Relaxed structures: P21212 Pd7Se4(010) on Fm-3m Cu(111)

2 cells of Pd7Se4(010) on 14 of Cu(111), with [10-1] along [11-2]; the film is strained by +4.6% and −0.6% in the plane and −3.1% along its normal. The learned potential PET-MAD placed the film on the substrate, for up to three pairs of terminations. DFT then relaxed up to 6 Å on each side of the interface, with the rest of the substrate held and the rest of the film rigid, and the same atoms of each slab alone.

The interface (84 Cu, 42 Pd and 24 Se atoms), relaxed in r2SCAN+rVV10:
150
Lattice="-7.5718 -4.3716 0 2.5239 -8.7432 0 0 0 40.32" pbc="T T F"
Cu -5.047 -10.205 7.298
Cu -2.523 -10.205 7.298
Cu -6.309 -8.019 7.298
Cu -3.785 -8.019 7.298
Cu -1.261 -8.019 7.298
Cu 1.262 -8.019 7.298
Cu -5.047 -5.834 7.298
Cu -2.523 -5.834 7.298
Cu 0.001 -5.834 7.298
Cu -6.309 -3.648 7.298
Cu -3.785 -3.648 7.298
Cu -1.261 -3.648 7.298
Cu -2.523 -1.462 7.298
Cu 0.001 -1.462 7.298
Cu -5.048 -11.663 9.326
Cu -3.786 -9.477 9.326
Cu -1.262 -9.477 9.326
Cu -5.048 -7.291 9.326
Cu -2.524 -7.291 9.326
Cu 0 -7.291 9.326
Cu -6.31 -5.106 9.326
Cu -3.786 -5.105 9.326
Cu -1.262 -5.105 9.326
Cu 1.262 -5.106 9.326
Cu -5.048 -2.92 9.326
Cu -2.524 -2.92 9.326
Cu 0 -2.92 9.326
Cu -1.262 -0.734 9.326
Cu -3.781 -10.927 11.358
Cu -5.043 -8.741 11.358
Cu -2.519 -8.741 11.358
Cu 0.005 -8.741 11.358
Cu -6.305 -6.555 11.358
Cu -3.781 -6.555 11.358
Cu -1.257 -6.555 11.358
Cu 1.267 -6.555 11.358
Cu -7.567 -4.369 11.358
Cu -5.043 -4.369 11.358
Cu -2.519 -4.369 11.358
Cu 0.005 -4.369 11.358
Cu -3.781 -2.184 11.358
Cu -1.257 -2.184 11.358
Cu -5.044 -10.211 13.42
Cu -2.527 -10.204 13.413
Cu -0.007 -10.186 13.416
Cu -6.314 -8.015 13.409
Cu -3.796 -8.021 13.42
Cu -1.278 -8.023 13.406
Cu 1.276 -8.025 13.407
Cu -5.059 -5.839 13.409
Cu -2.522 -5.839 13.399
Cu 0.007 -5.833 13.387
Cu -6.304 -3.65 13.418
Cu -3.787 -3.638 13.406
Cu -1.262 -3.644 13.411
Cu -0.008 -1.466 13.429
Cu -0.007 -7.304 15.395
Cu -3.788 -5.113 15.402
Cu -1.216 -5.121 15.415
Cu 1.272 -5.081 15.441
Cu -2.515 -2.873 15.434
Cu -5.019 -11.683 15.473
Cu -2.508 -11.637 15.476
Cu -3.782 -9.472 15.476
Cu -1.289 -9.471 15.491
Cu -5.052 -7.283 15.482
Cu -2.53 -7.294 15.476
Cu -6.315 -5.101 15.491
Cu 0.006 -2.921 15.492
Cu -1.236 -0.72 15.491
Cu 1.22 -6.567 17.347
Cu -2.46 -4.394 17.3
Cu -0.006 -8.774 17.443
Cu -4.998 -4.32 17.431
Cu -3.794 -10.944 17.526
Cu -5.077 -8.757 17.527
Cu -6.29 -6.577 17.537
Cu -1.285 -6.553 17.489
Cu -3.741 -6.54 17.512
Cu -1.246 -2.18 17.52
Cu -2.543 -8.736 17.588
Cu 0.024 -4.36 17.57
Cu -3.752 -2.194 17.625
Cu -7.57 -4.37 17.69
Se -0.074 -7.31 19.436
Se -5.516 -5.355 19.484
Pd -5.385 -10.54 19.595
Pd -3.319 -4.144 19.554
Se -3.1 -9.702 19.804
Pd 0.727 -9.661 19.773
Pd -4.423 -7.582 19.782
Se -0.989 -3.293 19.762
Pd -1.964 -6.333 20.707
Pd -7.033 -4.08 20.873
Pd 0.383 -4.817 21.266
Pd -2.108 -11.373 21.397
Se -0.331 -9.801 22.145
Pd -2.948 -8.652 22.116
Se -5.478 -7.621 22.149
Se 1.752 -6.782 22.116
Se -3.314 -4.714 22.066
Pd -0.448 -2.145 22.102
Pd -0.502 -7.366 22.907
Pd -5.557 -5.196 22.944
Pd -1.306 -4.655 23.424
Pd -3.839 -11.165 23.479
Se -2.538 -7.538 24.327
Se -0.014 -0.981 24.327
Pd -4.777 -8.602 24.416
Pd -2.253 -2.045 24.416
Pd 1.474 -7.503 24.856
Pd -3.574 -5.317 24.856
Se 0.555 -5.163 24.898
Se -4.493 -2.977 24.898
Pd -0.947 -8.65 25.779
Pd -5.995 -6.464 25.779
Pd -3.307 -10.129 26.254
Pd -0.783 -3.572 26.254
Se -4.622 -8.111 27.032
Se -2.098 -1.554 27.032
Se -5 -11.746 27.13
Pd 0.076 -6.27 27.119
Se -2.476 -5.189 27.13
Pd -4.972 -4.084 27.119
Pd -2.379 -7.602 27.922
Pd 0.145 -1.044 27.922
Pd -1.593 -10.351 28.371
Pd 0.931 -3.794 28.371
Pd -5.644 -10.767 29.334
Se -0.354 -7.437 29.308
Se -5.402 -5.251 29.308
Pd -3.12 -4.21 29.334
Se -3.41 -9.835 29.852
Pd 0.652 -9.671 29.873
Pd -4.395 -7.485 29.873
Se -0.886 -3.278 29.852
Pd -1.939 -6.257 30.751
Pd -6.987 -4.071 30.751
Pd 0.691 -4.771 31.136
Pd -4.357 -2.586 31.136
Pd -2.799 -8.715 31.978
Pd -0.275 -2.158 31.978
Se 1.81 -6.806 32.103
Se -3.238 -4.621 32.103
Se -0.241 -9.703 32.204
Se -5.289 -7.518 32.204
Pd -0.462 -7.335 32.681
Pd -5.51 -5.149 32.681
Pd -3.614 -11.217 33.073
Pd -1.09 -4.66 33.073

The strained slab of P21212 Pd7Se4(010) alone (42 Pd and 24 Se atoms), relaxed in r2SCAN+rVV10:
66
Lattice="-7.5718 -4.3716 0 2.5239 -8.7432 0 0 0 26.88" pbc="T T F"
Se -0.237 -7.397 6.581
Se -5.284 -5.21 6.582
Pd -5.611 -10.692 6.87
Pd -3.086 -4.134 6.87
Se -3.396 -9.681 7.097
Se -0.87 -3.123 7.098
Pd 0.692 -9.559 7.242
Pd -4.354 -7.372 7.241
Pd -1.854 -6.305 8.045
Pd -6.903 -4.12 8.044
Pd -2.13 -11.341 8.485
Pd 0.395 -4.784 8.486
Se 1.756 -6.828 9.299
Se -3.291 -4.641 9.299
Se -0.433 -9.761 9.384
Pd -2.966 -8.681 9.39
Se -5.479 -7.576 9.384
Pd -0.441 -2.124 9.391
Pd -0.48 -7.35 10.179
Pd -5.527 -5.164 10.179
Pd -3.807 -11.169 10.651
Pd -1.283 -4.611 10.651
Pd -4.76 -8.566 11.65
Se -2.521 -7.502 11.56
Pd -2.236 -2.009 11.65
Se 0.003 -0.945 11.56
Pd 1.491 -7.467 12.089
Pd -3.557 -5.281 12.089
Se 0.572 -5.127 12.131
Se -4.475 -2.941 12.131
Pd -0.93 -8.614 13.012
Pd -5.978 -6.428 13.012
Pd -3.29 -10.093 13.487
Pd -0.766 -3.536 13.487
Se -4.605 -8.075 14.265
Se -2.081 -1.518 14.265
Se -4.983 -11.71 14.363
Pd 0.093 -6.234 14.353
Se -2.459 -5.153 14.363
Pd -4.955 -4.048 14.353
Pd -2.362 -7.566 15.155
Pd 0.162 -1.008 15.155
Pd -1.575 -10.315 15.604
Pd 0.949 -3.758 15.604
Se -0.337 -7.401 16.542
Se -5.385 -5.215 16.542
Pd -5.626 -10.731 16.567
Pd -3.102 -4.173 16.567
Se -3.393 -9.799 17.086
Pd 0.67 -9.635 17.107
Pd -4.378 -7.449 17.107
Se -0.869 -3.242 17.086
Pd -1.922 -6.221 17.985
Pd -6.97 -4.035 17.985
Pd 0.708 -4.735 18.369
Pd -4.34 -2.55 18.369
Pd -2.782 -8.679 19.212
Pd -0.258 -2.122 19.212
Se 1.827 -6.77 19.336
Se -3.221 -4.585 19.336
Se -0.224 -9.667 19.438
Se -5.272 -7.481 19.438
Pd -0.445 -7.299 19.915
Pd -5.493 -5.113 19.915
Pd -3.597 -11.181 20.307
Pd -1.073 -4.624 20.307

The interface (84 Cu, 42 Pd and 24 Se atoms), relaxed in r2SCAN+rVV10:
150
Lattice="-7.5718 -4.3716 0 2.5239 -8.7432 0 0 0 40.32" pbc="T T F"
Cu -5.047 -10.205 7.401
Cu -2.523 -10.205 7.401
Cu -6.309 -8.019 7.401
Cu -3.785 -8.019 7.401
Cu -1.261 -8.019 7.401
Cu 1.262 -8.019 7.401
Cu -5.047 -5.834 7.401
Cu -2.523 -5.834 7.401
Cu 0.001 -5.834 7.401
Cu -6.309 -3.648 7.401
Cu -3.785 -3.648 7.401
Cu -1.261 -3.648 7.401
Cu -2.523 -1.462 7.401
Cu 0.001 -1.462 7.401
Cu -5.048 -11.663 9.428
Cu -3.786 -9.477 9.428
Cu -1.262 -9.477 9.428
Cu -5.048 -7.291 9.428
Cu -2.524 -7.291 9.428
Cu 0 -7.291 9.428
Cu -6.31 -5.106 9.428
Cu -3.786 -5.105 9.428
Cu -1.262 -5.105 9.428
Cu 1.262 -5.106 9.428
Cu -5.048 -2.92 9.428
Cu -2.524 -2.92 9.428
Cu 0 -2.92 9.428
Cu -1.262 -0.734 9.428
Cu -3.781 -10.927 11.461
Cu -5.043 -8.741 11.461
Cu -2.519 -8.741 11.461
Cu 0.005 -8.741 11.461
Cu -6.305 -6.555 11.461
Cu -3.781 -6.555 11.461
Cu -1.257 -6.555 11.461
Cu 1.267 -6.555 11.461
Cu -7.567 -4.369 11.461
Cu -5.043 -4.369 11.461
Cu -2.519 -4.369 11.461
Cu 0.005 -4.369 11.461
Cu -3.781 -2.184 11.461
Cu -1.257 -2.184 11.461
Cu -3.792 -12.375 13.506
Cu -5.047 -10.197 13.519
Cu -2.527 -10.181 13.521
Cu -6.319 -8.028 13.518
Cu -3.791 -8.014 13.509
Cu -1.245 -8.022 13.516
Cu 1.268 -8.021 13.522
Cu -5.048 -5.835 13.494
Cu -2.512 -5.835 13.497
Cu 0.004 -5.84 13.542
Cu -1.27 -3.652 13.524
Cu -3.789 -3.638 13.504
Cu -2.529 -1.471 13.532
Cu -0.01 -1.462 13.501
Cu -2.51 -11.608 15.53
Cu -2.495 -7.287 15.521
Cu -6.298 -5.086 15.505
Cu -3.74 -5.086 15.504
Cu 0.003 -2.894 15.547
Cu -5.037 -11.621 15.578
Cu -1.22 -9.464 15.598
Cu -3.788 -9.427 15.58
Cu -5.062 -7.283 15.551
Cu 0.042 -7.298 15.598
Cu -1.24 -5.085 15.582
Cu 1.298 -5.099 15.607
Cu -2.525 -2.934 15.61
Cu -1.261 -0.732 15.576
Cu -4.976 -4.358 17.428
Cu -5.048 -13.076 17.521
Cu -1.278 -6.578 17.543
Cu -3.792 -6.532 17.465
Cu -3.777 -10.855 17.587
Cu -2.475 -8.762 17.581
Cu -6.33 -6.477 17.581
Cu 0.058 -4.306 17.566
Cu -1.251 -2.215 17.604
Cu 0.022 -8.734 17.742
Cu 1.255 -6.526 17.737
Cu -3.795 -2.201 17.661
Cu -5.039 -8.702 17.769
Cu -2.445 -4.408 17.778
Pd -6.141 -3.697 19.508
Pd -2.791 -7.297 19.608
Pd -0.56 -5.472 19.669
Se -4.761 -5.648 19.768
Se -2.673 -2.558 19.807
Pd -0.715 -1.028 19.776
Pd 0.905 -3.168 19.864
Pd -2.314 -10.025 19.974
Se 0.643 -7.581 20.046
Se -4.59 -8.982 20.236
Pd -2.72 -4.772 20.992
Pd -4.927 -11.216 21.332
Pd -1.218 -7.431 21.672
Pd -6.354 -5.355 21.693
Se -0.313 -4.38 22.178
Se -2.688 -10.965 22.442
Pd -0.437 -9.912 22.445
Pd -5.526 -7.875 22.479
Se -3.288 -6.754 22.948
Se 1.778 -8.907 22.983
Pd 0.775 -6.448 23.123
Pd -4.248 -4.389 23.076
Pd -1.827 -3.282 23.81
Pd -4.313 -9.868 23.928
Pd -2.015 -8.422 24.358
Pd 0.509 -1.865 24.358
Se -0.693 -10.44 25.137
Se -5.74 -8.254 25.137
Pd 2.18 -7.905 25.224
Se -0.32 -6.803 25.23
Pd -2.868 -5.719 25.224
Se -5.367 -4.618 25.23
Pd -2.935 -10.946 26.023
Pd -0.411 -4.389 26.023
Pd -3.728 -8.169 26.52
Pd -1.204 -1.611 26.52
Se -4.968 -11.053 27.419
Se -2.444 -4.495 27.419
Pd 0.365 -7.745 27.509
Pd -4.683 -5.559 27.509
Pd -6.003 -8.832 27.948
Pd -3.479 -2.274 27.948
Se -1.874 -8.678 27.99
Se -6.922 -6.492 27.99
Pd -0.854 -5.62 28.865
Pd -5.901 -3.434 28.865
Pd -3.261 -7.082 29.3
Pd -0.737 -0.525 29.3
Se 0.482 -7.246 30.145
Se -4.566 -5.06 30.145
Pd -2.413 -9.79 30.167
Se -4.846 -8.809 30.212
Pd 0.111 -3.232 30.167
Se -2.322 -2.251 30.212
Pd -4.751 -11.193 31.034
Pd -2.227 -4.636 31.034
Pd -1.631 -7.321 31.455
Pd -6.679 -5.135 31.455
Pd -0.507 -9.856 32.255
Pd -5.555 -7.67 32.255
Se -2.715 -10.95 32.433
Se -0.192 -4.393 32.433
Pd 0.7 -6.645 32.671
Pd -4.348 -4.46 32.671
Se 1.605 -8.913 32.966
Se -3.443 -6.727 32.966

The strained slab of P21212 Pd7Se4(010) alone (42 Pd and 24 Se atoms), relaxed in r2SCAN+rVV10:
66
Lattice="-7.5718 -4.3716 0 2.5239 -8.7432 0 0 0 26.88" pbc="T T F"
Se -4.668 -9.904 6.417
Se -0.717 -7.829 6.597
Pd -3.728 -12.071 7.069
Se -4.592 -5.222 7.283
Pd -4.685 -7.679 7.446
Pd 0.467 -5.8 7.451
Pd -2.258 -9.706 7.587
Se -2.345 -2.153 7.55
Pd -0.025 -2.988 7.833
Pd 1.21 -8.583 7.9
Pd -2.401 -4.544 8.318
Pd -1.851 -7.167 8.614
Pd -4.813 -10.289 8.792
Pd -6.378 -5.24 8.952
Pd -0.478 -9.903 9.847
Se -0.293 -4.473 9.754
Se -2.725 -10.94 9.856
Pd -5.607 -7.78 9.979
Pd 0.606 -6.754 10.249
Pd -4.226 -4.417 10.349
Se 1.796 -8.963 10.369
Se -3.379 -6.755 10.432
Pd -1.818 -3.271 11.261
Pd -4.319 -9.871 11.386
Pd -1.985 -8.379 11.744
Pd -7.033 -6.193 11.744
Se -0.663 -10.396 12.523
Se -5.711 -8.21 12.523
Pd 2.209 -7.862 12.61
Se -0.29 -6.76 12.616
Pd -2.839 -5.676 12.61
Se -5.338 -4.574 12.616
Pd -2.906 -10.903 13.408
Pd -0.382 -4.346 13.408
Pd -3.699 -8.125 13.906
Pd -1.175 -1.568 13.906
Se -4.938 -11.009 14.805
Se -2.414 -4.452 14.805
Pd 0.395 -7.702 14.895
Pd -4.653 -5.516 14.895
Pd -5.974 -8.788 15.334
Pd -3.45 -2.231 15.334
Se -1.845 -8.634 15.376
Se -6.893 -6.449 15.376
Pd -0.824 -5.576 16.25
Pd -5.872 -3.391 16.25
Pd -3.231 -7.039 16.686
Pd -0.707 -0.481 16.686
Se 0.512 -7.203 17.531
Se -4.536 -5.017 17.531
Pd -2.383 -9.746 17.553
Se -4.817 -8.765 17.598
Pd 0.14 -3.189 17.553
Se -2.293 -2.208 17.598
Pd -4.722 -11.15 18.42
Pd -2.198 -4.593 18.42
Pd -1.602 -7.278 18.841
Pd -6.65 -5.092 18.841
Pd -0.478 -9.813 19.641
Pd -5.525 -7.627 19.641
Se -2.686 -10.907 19.819
Se -0.162 -4.35 19.819
Pd 0.73 -6.602 20.057
Pd -4.318 -4.416 20.057
Se 1.635 -8.87 20.351
Se -3.413 -6.684 20.351
